Relaxed structures: amorphous Sn70Zn25Mg5 oxide

A learned potential made each cell by melting and quenching, and DFT then relaxed it at 0 K.

A cell of the glass, with its volume free (Mg2O63Sn26Zn9), relaxed in r2SCAN+rVV10:
100
Lattice="10.7352 0 0 0 10.7352 0 0 0 10.7352" pbc="T T T"
O 8.808 3.487 0.018
Sn 1.783 4.075 0.025
O 2.391 8.681 0.009
O 10.638 10.511 0.038
O 8.467 5.936 0.112
Sn 9.811 1.779 0.158
O 3.687 3.238 0.492
O 10.208 7.974 0.549
O 0.915 2.428 0.749
O 6.448 2.415 0.83
Zn 3.595 7.143 0.995
Sn 7.292 4.22 1.237
O 4.719 0.265 1.365
Sn 0.918 9.185 1.368
O 0.897 5.15 1.582
Sn 9.886 6.198 1.563
O 7.903 9.493 1.595
O 2.169 0.069 1.696
Sn 4.757 2.301 1.934
O 6.307 6.484 2.11
O 9.675 1.581 2.211
O 8.752 4.649 2.528
O 3.678 8.461 2.469
Sn 1.066 1.518 2.644
O 3.377 5.856 2.582
O 1.025 7.689 2.768
Zn 7.196 8.122 2.76
Mg 8.697 0.013 2.93
O 2.846 2.81 2.869
O 5.927 3.776 2.896
O 10.638 10.004 2.932
O 8.988 7.195 3.043
Sn 4.471 10.1 3.249
Zn 9.295 3.071 3.511
Sn 1.937 4.59 3.508
O 0.463 3.219 3.632
Sn 5.207 5.595 3.581
O 4.688 1.307 3.78
O 6.113 9.229 4.045
O 7.489 1.111 4.09
Sn 2.66 7.54 4.063
Sn 10.178 8.289 4.17
O 1.9 0.929 4.393
O 3.907 4.341 4.658
O 1.45 6.051 4.717
O 8.826 9.629 4.652
Zn 6.588 2.663 4.759
O 4.456 6.963 4.87
O 3.327 9.394 4.877
Sn 3.337 2.342 5.079
O 6.566 5.204 5.168
O 8.519 3.287 5.325
O 0.955 8.535 5.423
Sn 7.306 10.45 5.58
O 9.322 7.04 5.775
O 1.884 3.453 5.924
Sn 8.446 5.227 5.942
Mg 5.096 8.558 5.85
Sn 1.761 10.373 5.928
O 5.146 2.642 6.157
O 5.411 10.569 6.217
Zn 5.005 4.697 6.34
O 0.107 0.695 6.696
O 3.035 1.049 6.699
O 7.041 8.727 6.82
O 10.155 4.249 7.026
O 7.848 0.926 7.066
Sn 9.362 2.198 7.114
Zn 0.726 7.645 7.323
Sn 4.8 1.077 7.605
Sn 1.392 4.398 7.555
O 2.072 6.287 7.575
O 4.318 8.285 7.584
O 7.77 5.881 7.748
Sn 8.548 7.841 7.74
O 1.608 9.363 7.725
O 4.733 5.366 8.07
O 8.112 3.316 8.292
O 10.087 6.795 8.456
O 9.573 9.476 8.587
Sn 0.517 0.011 8.695
Sn 3.596 6.923 8.737
Zn 5.795 8.937 8.696
O 10.389 1.844 8.918
O 5.428 2.46 8.86
O 2.656 3.538 8.878
Sn 9.116 4.926 9.099
O 4.931 10.583 9.236
O 2.25 0.731 9.444
O 0.363 4.583 9.435
O 7.448 8.225 9.549
Zn 7.15 2.064 9.614
Sn 4.551 4.068 9.588
O 4.824 7.7 10.221
O 8.229 0.654 10.301
O 3.091 5.694 10.351
O 6.089 4.935 10.525
Sn 8.779 9.431 10.544
Sn 3.409 10.449 10.617
Zn 6.521 6.848 10.718

A cell of the glass, with its volume free (Mg2O63Sn26Zn9), relaxed in r2SCAN+rVV10:
100
Lattice="10.7479 0 0 0 10.7479 0 0 0 10.7479" pbc="T T T"
O 2.944 9.218 0.202
Sn 9.123 3.507 0.265
O 8.904 1.516 0.377
O 4.315 6.536 0.497
O 5.589 9.264 0.462
O 5.059 3.761 0.603
O 0.514 7.524 0.844
O 2.271 4.868 1.112
O 8.519 9.87 1.135
Sn 4.255 10.688 1.124
Sn 10.262 0.313 1.208
O 6.042 0.888 1.287
Sn 1.936 2.95 1.45
O 1.37 1.031 1.586
O 6.855 6.338 1.567
O 7.67 3.616 1.68
Sn 0.462 5.65 1.662
O 10.597 3.597 1.79
Sn 9.376 8.107 1.775
O 3.719 1.944 2.083
Sn 5.757 2.671 2.127
Zn 3.453 6.003 2.149
O 9.415 6.197 2.531
O 0.047 9.475 2.525
Mg 7.151 10.599 2.567
O 3.236 10.14 2.801
Sn 7.606 5.189 2.988
O 9.57 1.094 3.055
O 5.69 4.3 3.342
O 1.499 6.001 3.334
O 1.635 2.83 3.497
O 8.468 8.864 3.521
O 5.752 9.606 3.631
Sn 2.405 0.998 3.652
O 6.483 1.548 3.706
Zn 10.346 2.81 3.716
O 4.256 6.778 3.655
Zn 3.958 8.62 3.77
Sn 9.88 10.19 4.205
Zn 6.827 8.172 4.275
O 8.381 3.802 4.409
O 6.948 6.285 4.601
O 0.887 0.346 4.932
Sn 5.07 5.457 4.923
O 3.283 4.493 5.035
O 3.647 1.415 5.173
Sn 1.385 5.342 5.211
Zn 5.1 10.588 5.235
O 8.49 0.379 5.437
Sn 7.272 2.077 5.395
O 10.184 6.241 5.439
O 0.137 3.683 5.484
O 3.589 9.365 5.537
O 10.162 9.228 6.039
O 5.606 3.668 6.144
Sn 9.18 4.667 6.136
O 1.879 7.052 6.172
O 6.798 8.786 6.195
Sn 3.558 2.986 6.394
O 6.151 0.773 6.573
O 4.811 6.744 6.575
Zn 0.043 7.501 6.789
Sn 0.632 0.031 6.934
O 8.229 2.947 6.938
O 7.478 5.428 7.136
Sn 3.253 8.211 7.085
Sn 8.305 9.779 7.066
O 2.195 4.239 7.304
Sn 6.572 7.209 7.424
O 1.457 1.638 7.748
O 9.671 0.202 7.936
O 10.177 5.031 7.911
O 8.474 7.764 7.893
O 1.833 9.577 7.936
O 4.237 2.177 8.044
Sn 6.656 3.792 8.071
O 4.706 9.325 8.277
Sn 5.447 0.553 8.518
Sn 0.778 3.48 8.455
O 0.126 7.535 8.734
O 7.286 10.289 8.832
O 2.878 7.414 8.945
O 5.147 4.721 8.957
O 6.744 2.083 9.098
Mg 8.582 1.227 9.189
O 9.935 2.733 9.288
Sn 9.326 6.374 9.284
O 6.166 7.207 9.391
Zn 2.04 0.805 9.581
Zn 4.022 3.21 9.757
O 7.8 4.759 9.776
Sn 1.315 8.539 9.938
O 3.993 0.806 10.06
O 2.027 2.85 10.086
Sn 4.422 8.125 10.052
O 0.487 10.382 10.238
Zn 7.388 9.088 10.398
O 10.305 5.163 10.608
Sn 5.974 5.492 10.74
O 8.637 7.613 10.684

A cell of the glass, with its volume free (Mg2O64Sn26Zn10), relaxed in r2SCAN+rVV10:
102
Lattice="10.7732 0 0 0 10.7732 0 0 0 10.7732" pbc="T T T"
O 9.025 0.938 0.06
O 1.953 7.332 0.194
O 4.683 7.605 0.155
Sn 0.107 0.379 0.254
O 9.663 6.083 0.326
O 1.494 1.816 0.695
O 4.52 0.137 0.919
O 1.756 4.555 1.038
Sn 8.764 8.024 0.96
Mg 5.585 3.916 1.093
Zn 7.473 0.544 1.169
Sn 9.069 4.199 1.222
O 7.307 9.418 1.164
Sn 0.773 6.261 1.451
Sn 3.422 8.135 1.533
O 10.049 2.591 1.978
O 7.331 3.93 2.089
O 10.546 7.926 2.069
O 10.304 10.523 2.067
O 2.479 9.804 2.212
Zn 1.105 3.17 2.252
O 4.73 5.082 2.447
Sn 3.652 0.9 2.479
O 10.283 5.126 2.649
O 7.874 7.074 2.606
O 5.217 2.352 2.743
O 2.228 7.058 2.765
O 7.984 1.11 3.002
O 4.879 8.045 2.985
O 2.697 2.537 3.119
Zn 6.074 6.283 3.111
Sn 0.715 9.316 3.28
Sn 9.946 1.19 3.526
Sn 7.024 2.663 3.735
O 1.005 0.404 4.019
Sn 4.119 3.925 3.983
O 4.202 0.175 4.293
O 1.721 4.904 4.256
O 7.141 9.429 4.431
O 0.103 2.732 4.509
Sn 8.358 7.757 4.484
O 9.852 9.115 4.528
Sn 5.166 9.235 4.528
Sn 10.52 4.733 4.655
O 6.036 3.948 4.814
O 8.587 3.855 4.798
Sn 2.532 6.721 4.792
Zn 1.91 1.867 4.933
O 1.562 8.497 4.913
O 4.093 5.607 5.096
O 6.892 6.48 5.111
O 9.873 6.594 5.197
O 6.58 1.405 5.446
O 9.283 0.912 5.52
O 3.626 2.699 5.572
O 4.087 8.103 5.761
Sn 7.714 10.567 6.143
Sn 4.724 1.223 6.285
Sn 7.475 4.577 6.316
Zn 5.273 6.487 6.362
Sn 0.141 8.009 6.37
O 1.548 6.527 6.532
O 5.653 10.074 6.495
O 10.614 4.31 6.649
O 1.257 1.853 6.718
Sn 10.1 2.372 6.715
O 8.428 8.673 6.655
O 3.238 10.733 7.096
O 5.719 4.75 7.247
O 8.196 2.825 7.418
O 0.133 9.759 7.433
Mg 1.513 4.916 7.575
Sn 4.246 9.022 7.698
O 8.229 5.701 7.779
Sn 1.462 0.448 8.076
O 5.242 2.047 8.116
O 5.294 7.325 8.145
O 8.025 0.007 8.201
O 10.378 7.398 8.328
O 2.679 8.128 8.458
O 10.34 1.519 8.605
Sn 9.028 8.973 8.595
O 3.18 4.84 8.839
Sn 4.976 3.941 8.854
Zn 9.689 5.228 8.981
Zn 6.841 6.337 9.003
O 2.749 1.757 9.062
O 0.645 4.314 9.201
O 5.077 10.038 9.245
Sn 8.303 1.882 9.255
Zn 3.629 6.738 9.477
Zn 1.045 8.325 9.505
O 7.72 7.9 9.814
Sn 4.632 1.093 9.914
O 1.472 10.275 9.864
O 8.759 3.71 10.095
Sn 2.079 3.362 10.188
O 6.019 4.976 10.16
O 6.579 1.651 10.436
O 9.966 9.168 10.415
Zn 6.05 8.943 10.543
O 4.185 3.04 10.654

A cell of the glass, with its volume free (Mg2O63Sn26Zn9), relaxed in r2SCAN+rVV10:
100
Lattice="10.7709 0 0 0 10.7709 0 0 0 10.7709" pbc="T T T"
O 4.007 8.707 0.013
O 2.153 3.797 0.079
Sn 3.67 5.191 0.094
O 8.422 3.235 0.199
O 0.232 1.64 0.273
O 3.137 0.667 0.358
O 2.02 6.448 0.553
O 1.017 9.809 0.747
O 9.145 9.443 0.792
O 10.567 4.668 0.892
Sn 8.776 5.95 1.121
Sn 5.511 7.975 1.142
O 4.99 6.073 1.174
O 6.391 9.838 1.239
O 5.772 1.954 1.425
Zn 2.908 9.773 1.418
O 8.337 0.854 1.543
Sn 10.39 0.202 1.681
Sn 1.113 3.293 1.793
O 7.386 7.395 1.843
Sn 8.51 2.784 2.133
O 2.856 2.522 2.313
Zn 1.109 6.674 2.282
Sn 6.429 0.542 2.593
O 9.909 6.968 2.578
O 4.212 8.668 2.576
O 10.376 2.151 2.667
O 8.482 4.68 2.661
O 1.435 4.887 3.123
Sn 8.574 8.505 3.062
O 10.159 9.769 3.326
O 1.99 10.702 3.386
O 7.272 2.238 3.642
O 1.781 7.796 3.671
O 7.492 10.097 3.816
O 6.093 5.268 3.887
Sn 3.109 1.514 3.977
O 5.005 0.421 4.086
Zn 9.212 5.641 4.219
Sn 3.721 8.01 4.368
O 1.314 2.591 4.646
Sn 0.937 9.422 4.63
O 8.233 7.313 4.67
O 4.201 3.114 4.791
Sn 6.242 3.538 4.806
O 5.684 8.485 4.966
Sn 1.662 4.544 5.076
O 4.367 6.405 5.348
Sn 6.484 6.582 5.36
Sn 6.342 10.309 5.545
O 10.498 5.053 5.59
O 7.771 4.628 5.689
O 2.649 9.042 5.685
O 10.475 8.404 5.964
O 0.297 0.062 6.054
O 2.953 1.161 6.064
O 2.077 6.109 6.225
O 6.174 1.946 6.267
Sn 0.872 1.894 6.523
O 8.086 10.599 6.54
O 9.692 2.445 6.699
Zn 0.252 6.758 6.799
Sn 4.234 2.608 6.855
O 2.193 3.513 6.892
Zn 3.315 10.284 6.892
O 5.062 4.413 7.03
Sn 9.183 4.354 7.105
O 5.252 10.163 7.197
Sn 3.857 6.012 7.29
Sn 9.776 9.771 7.311
Mg 7.838 1.588 7.411
O 6.357 6.831 7.356
O 9.148 6.271 7.621
O 3.88 7.776 8.151
O 8.017 3.308 8.435
O 0.841 1.757 8.566
O 0.912 6.997 8.609
O 3.788 2.053 8.704
Zn 2.067 8.437 8.683
O 8.578 8.918 8.741
O 10.607 4.199 8.84
Sn 7.743 7.089 8.777
O 0.366 9.74 8.782
O 2.965 10.147 8.75
Zn 2.171 3.266 8.922
O 3.017 5.214 8.963
O 8.743 0.761 9.146
Sn 4.831 9.366 9.064
Sn 9.777 2.454 9.605
O 5.944 0.331 9.656
Mg 1.587 0.348 9.868
Zn 6.885 3.962 9.912
O 6.473 8.361 9.906
Sn 0.649 5.656 10.038
O 7.487 5.773 10.274
Zn 10.534 8.703 10.331
O 5.055 3.733 10.374
Sn 7.68 10.217 10.375
O 9.84 6.91 10.471
Sn 4.643 1.742 10.574

A cell of the glass, with its volume free (Mg2O63Sn26Zn9), relaxed in r2SCAN+rVV10:
100
Lattice="10.7398 0 0 0 10.7398 0 0 0 10.7398" pbc="T T T"
Zn 6.237 0.727 0.053
O 10.518 4.665 0.085
Zn 9.124 10.034 0.132
O 7.43 5.703 0.27
Sn 3.333 6.166 0.274
Sn 9.386 6.564 0.317
O 5.543 9.567 0.32
O 7.181 2.473 0.59
O 10.035 1.709 0.667
Sn 3.068 2.487 0.689
Sn 6.101 4.136 0.776
Sn 1.602 9.355 0.796
O 8.357 8.308 1.054
O 7.734 0.076 1.323
O 2.377 0.501 1.283
O 4.834 5.721 1.47
O 10.644 10.01 1.588
O 1.931 5.979 1.75
O 4.59 2.914 1.878
O 1.514 2.947 1.998
Sn 6.639 9.182 2.004
Sn 8.386 1.912 2.089
Sn 0.273 4.606 2.062
O 9.933 6.343 2.18
Sn 0.648 1.112 2.325
O 2.462 8.685 2.55
O 9.377 3.613 2.671
O 6.688 4.396 2.687
Zn 9.518 8.632 2.679
O 5.313 10.466 2.92
O 5.935 7.697 3.25
O 9.74 1.021 3.394
Sn 5.35 5.741 3.414
Sn 1.714 6.953 3.569
Sn 3.509 10.132 3.563
O 7.14 1.894 3.688
Mg 5.296 2.515 3.708
O 7.897 9.268 3.738
O 1.897 0.551 3.917
O 0.077 8.119 3.932
O 0.895 5.081 3.969
Zn 8.133 4.269 4.062
O 3.592 6.519 4.17
Zn 7.255 0.3 4.697
O 4.901 4.204 4.703
O 7.075 5.846 4.804
O 4.234 1.134 5.005
Sn 6.947 7.95 5.115
Zn 9.895 1.273 5.316
O 0.841 2.565 5.257
O 3.534 9.128 5.271
O 9.128 3.462 5.591
Sn 2.443 1.59 5.718
Sn 0.156 4.424 5.718
O 1.562 7.088 5.698
Sn 10.41 8.094 5.888
O 6.313 9.796 5.975
O 10.513 10.185 5.966
O 9.889 6.109 6.167
O 5.443 7.104 6.201
Sn 3.477 7.233 6.155
O 8.237 0.825 6.388
Sn 5.747 4.937 6.384
O 8.437 8.382 6.416
Zn 4.494 10.287 6.467
O 6.327 3.043 6.876
O 3.82 5.321 7.143
O 2.01 0.374 7.177
Zn 8.331 2.605 7.28
O 0.906 4.275 7.56
O 7.165 5.642 7.562
Sn 7.634 10.041 7.643
O 3.55 2.545 7.655
Zn 9.155 5.474 7.823
O 0.242 8.429 7.764
O 3.26 8.168 7.941
Sn 0.158 10.53 7.922
O 10.319 1.659 8.142
O 4.439 10.525 8.334
Sn 5.47 2.339 8.543
Sn 2.652 4.237 8.466
O 6.605 8.53 8.627
O 8.924 3.78 8.72
O 6.851 0.892 8.828
Mg 2.839 0.859 8.891
Sn 1.572 7.88 9.025
O 9.175 10.028 8.965
O 8.912 6.884 9.173
Sn 6.867 6.532 9.262
O 2.061 6.007 9.379
Sn 4.727 8.837 9.359
O 5.803 4.059 9.512
O 1.51 10.055 9.538
Sn 10.396 2.89 9.731
O 4.941 6.826 9.747
O 1.709 2.467 9.762
O 4.374 1.55 10.156
O 3.392 4.236 10.413
O 3.053 8.236 10.628
O 0.385 7.858 10.704

A cell of the glass, with its volume free (MgO63Sn26Zn10), relaxed in r2SCAN+rVV10:
100
Lattice="10.7126 0 0 0 10.7126 0 0 0 10.7126" pbc="T T T"
O 0.814 4.301 0.012
Sn 7.078 5.595 0.012
O 5.166 1.49 0.095
O 2.121 10.033 0.108
O 0.141 7.76 0.228
Sn 10.383 5.861 0.293
Sn 6.746 0.079 0.47
O 9.878 10.41 0.575
O 2.736 1.608 0.716
Zn 9.056 2.757 0.699
Sn 4.61 7.71 0.661
O 5.997 4.113 0.795
O 8.784 4.8 0.838
Sn 0.864 0.774 0.98
Zn 2.275 4.667 1.345
O 7.713 9.202 1.385
O 6.273 6.726 1.547
O 7.666 1.556 1.555
O 10.543 2.262 1.887
O 3.787 5.891 1.863
O 0.693 5.693 2.142
Sn 4.017 1.66 2.193
O 5.601 0.254 2.316
Sn 9.432 9.653 2.398
O 4.202 8.473 2.452
Sn 5.413 4.893 2.583
O 0.658 10.285 2.691
O 2.75 3.251 2.775
Zn 7.515 7.282 2.875
O 5.373 2.854 3.139
O 9.375 7.746 3.12
O 3.27 0.238 3.496
Sn 6.985 1.462 3.453
Zn 3.358 7.03 3.539
Zn 10.334 3.06 3.563
O 7.049 5.393 3.582
O 8.575 0.109 3.766
Sn 5.003 9.746 3.849
Sn 0.083 6.442 3.897
O 1.602 7.773 3.881
O 9.633 4.809 4.125
O 6.534 8.392 4.179
Sn 1.751 9.76 4.283
O 8.397 2.555 4.398
O 4.281 5.384 4.425
Sn 2.943 3.918 4.607
O 5.903 0.532 4.921
O 0.38 1.784 4.974
O 3.757 8.597 4.978
Sn 7.891 4.418 5.128
O 1.386 4.987 5.107
O 10.577 9.587 5.163
Sn 9.356 0.799 5.559
O 6.158 3.709 5.825
O 3.194 2.526 5.925
O 10.465 6.796 5.949
Sn 7.158 8.248 6.034
O 2.36 10.392 6.134
O 7.119 6.251 6.321
O 8.123 9.996 6.271
Zn 5.297 5.357 6.42
Sn 1.555 1.466 6.71
O 9.088 4.492 6.825
O 7.984 1.674 6.925
Mg 4.938 2.565 6.922
Sn 10.542 8.685 6.939
Sn 0.479 5.104 6.968
Sn 3.59 8.648 6.959
O 5.695 9.15 7.068
O 10.527 0.473 7.232
O 4.188 6.74 7.249
O 8.65 7.985 7.434
O 0.59 3.103 7.533
Sn 6.857 0.132 7.636
O 1.635 7.929 7.555
O 2.132 4.958 8.111
Sn 8.453 6.117 8.063
O 5.245 1.08 8.185
Zn 8.379 3.113 8.179
O 4.844 4.13 8.158
O 2.762 1.674 8.46
O 10.35 5.864 8.701
O 3.229 9.519 8.659
O 7.388 4.688 8.928
O 10.491 9.309 8.871
Sn 3.783 5.682 8.969
Zn 9.799 0.704 9.095
Sn 1.707 3.226 9.326
O 7.631 10.221 9.404
Sn 1.526 8.535 9.636
O 8.546 2.062 9.706
Sn 3.745 0.355 9.786
O 0.574 1.658 9.925
Zn 5.168 3.235 9.917
O 5.405 6.535 9.876
O 8.323 7.003 9.984
O 2.924 7.169 10.218
Zn 9.01 8.821 10.198
O 3.351 4.093 10.32
O 5.093 9.586 10.645
